Relaxed structures from a DFT study of N on O's site next to N on O's site in SiO2 (P3221)

They can include metastable forms, forms that only their symmetry keeps from distorting, and reference structures, such as a clean host or a free molecule. Many lattices were held, and may come from another functional. Learned potentials proposed many of the starting structures, and made any amorphous part.

A supercell with the defect (2 N, 94 O and 48 Si atoms, charge -1, net moment 1 μB), relaxed in HSE06:
144
Lattice="-12.2981 4.2602 0 -2.4596 -12.7805 0 7.3788 4.2602 10.8321" pbc="T T T"
Si -8.536 -6.271 0.003
Si -11.019 -2.024 0.022
Si -6.077 -2.013 0.033
Si -8.538 2.263 0.004
O -2.14 -6.086 0.612
O -12.003 -6.017 0.643
O -9.548 -1.779 0.637
O -11.998 2.572 0.606
O -4.625 -10.287 0.652
O -7.084 -6.027 0.653
O -4.638 -1.744 0.699
O -7.085 2.499 0.657
O -2.166 -11.023 1.148
O -2.167 -2.466 1.148
O -9.546 -6.763 1.158
O -4.623 -6.776 1.15
O -12.007 -2.53 1.178
O -7.097 -2.533 1.168
O -9.558 1.799 1.156
O -4.625 1.761 1.154
Si -3.614 -10.783 1.809
Si -10.999 -6.514 1.806
Si -6.066 -6.517 1.806
Si -8.553 -2.268 1.808
Si -3.601 -2.241 1.836
Si -11.029 2.025 1.785
Si -6.074 2.002 1.81
Si -1.166 -6.518 1.852
O -1.665 -7.965 2.413
O -11.52 -7.897 2.441
O 0.712 -3.6 2.372
O -6.593 -7.889 2.464
O -9.073 -3.636 2.468
O -4.113 -3.625 2.473
O -6.586 0.625 2.461
O -1.67 0.618 2.458
O -8.461 -1.131 2.944
O 1.354 -1.114 2.948
O -3.546 -9.676 2.977
O -10.918 -5.414 2.974
O -5.979 -5.393 2.956
N -1.269 -5.357 3.04
O -3.527 -1.126 3.001
O -5.993 3.123 2.968
Si -7.531 -8.51 3.618
Si -2.596 -8.526 3.597
Si -10.008 -4.255 3.634
Si -5.041 -4.265 3.623
Si -0.222 -4.179 3.602
Si -7.535 -0.002 3.609
Si -2.612 0.038 3.634
Si -10 4.265 3.598
O -1.094 -2.877 4.11
O -3.543 -7.396 4.244
O -3.571 1.197 4.217
O -8.483 -7.383 4.257
O -10.955 -3.164 4.296
O -5.99 -3.13 4.262
O -8.458 1.145 4.252
O 1.368 1.145 4.251
O -1.68 -9.143 4.777
O -9.04 -4.886 4.766
O -4.137 -4.895 4.796
N 0.652 -4.82 4.827
O -6.605 -0.632 4.766
O -9.062 3.642 4.753
O -4.146 3.669 4.795
O -1.718 -0.495 4.865
Si -8.54 -6.262 5.418
Si -3.592 -6.282 5.41
Si 1.242 -6.226 5.404
Si -6.084 -2.009 5.417
Si -1.164 -1.927 5.389
Si -8.553 2.262 5.407
Si -3.632 2.276 5.415
Si 1.294 2.258 5.415
O -9.556 -1.785 6.036
O -2.166 -6.071 6.103
O -7.084 -6.041 6.064
O -4.637 -1.745 6.068
O 0.272 -1.7 6.088
O -7.101 2.511 6.061
O -2.182 2.499 6.075
O 2.748 2.478 6.064
O -2.168 -2.496 6.528
O 0.331 -6.853 6.623
O -4.624 -6.793 6.552
O -7.091 -2.511 6.569
O 2.737 -2.481 6.565
O -4.644 1.761 6.561
O 0.285 1.761 6.572
O -7.086 6.027 6.58
Si -6.064 -6.534 7.213
Si -1.119 -6.549 7.229
Si -8.561 -2.266 7.189
Si -3.606 -2.255 7.199
Si 1.284 -2.241 7.215
Si -6.094 2.01 7.216
Si -1.165 2.005 7.225
Si 3.757 2.003 7.225
O -1.656 -7.912 7.913
O -9.056 -3.647 7.858
O -4.125 -3.632 7.851
O 0.788 -3.611 7.89
O -6.609 0.63 7.861
O -1.673 0.631 7.885
O 3.259 0.621 7.881
O -4.127 4.879 7.883
O -5.98 -5.403 8.361
O -1.062 -5.41 8.381
O 3.825 -5.41 8.357
O -3.527 -1.146 8.37
O 1.38 -1.127 8.384
O -6.013 3.134 8.369
O -1.086 3.124 8.383
O 3.815 3.126 8.379
Si 2.297 -8.511 9.01
Si -5.05 -4.262 9.01
Si -0.144 -4.262 9.025
Si -7.543 -0.015 9.009
Si -2.61 -0.003 9.034
Si 2.328 -0.007 9.039
Si -5.069 4.256 9.036
Si -0.148 4.252 9.048
O 1.369 -7.373 9.668
O -5.988 -3.135 9.673
O -1.091 -3.135 9.682
O 3.809 -3.149 9.662
O -3.557 1.119 9.684
O 1.407 1.135 9.7
O -5.998 5.401 9.681
O -1.089 5.386 9.694
O -4.103 -4.88 10.16
O 0.79 -4.874 10.194
O -6.598 -0.642 10.156
O -1.671 -0.631 10.187
O 3.262 -0.644 10.187
O -4.146 3.612 10.185
O 0.765 3.618 10.218
O 5.687 3.646 10.167
Si 1.302 -6.259 10.831
Si -6.075 -2.007 10.824
Si 3.777 -2.031 10.828
Si 6.223 2.28 10.824
